Relaxed structures: AlSb/InSb on In0.5Al0.5Sb(001)

Each layer is strained to the substrate's lattice, and an alloy is one quasirandom cell.

A superlattice of the two layers (6 Al, 6 In and 12 Sb atoms), relaxed in r2SCAN:
24
Lattice="4.4873 0 0 0 4.4873 0 0 0 38.111" pbc="T T T"
Al 0 0 0.7
Sb 2.244 0 2.199
Al 2.244 2.244 3.696
Sb 0 2.244 5.193
Al 0 0 6.688
Sb 2.244 0 8.184
Al 2.244 2.244 9.678
Sb 0 2.244 11.173
Al 0 0 12.667
Sb 2.244 0 14.161
Al 2.244 2.244 15.656
Sb 0 2.244 17.131
In 0 0 18.825
Sb 2.244 0 20.502
In 2.244 2.244 22.182
Sb 0 2.244 23.863
In 0 0 25.544
Sb 2.244 0 27.226
In 2.244 2.244 28.908
Sb 0 2.244 30.59
In 0 0 32.273
Sb 2.244 0 33.956
In 2.244 2.244 35.638
Sb 0 2.244 37.334
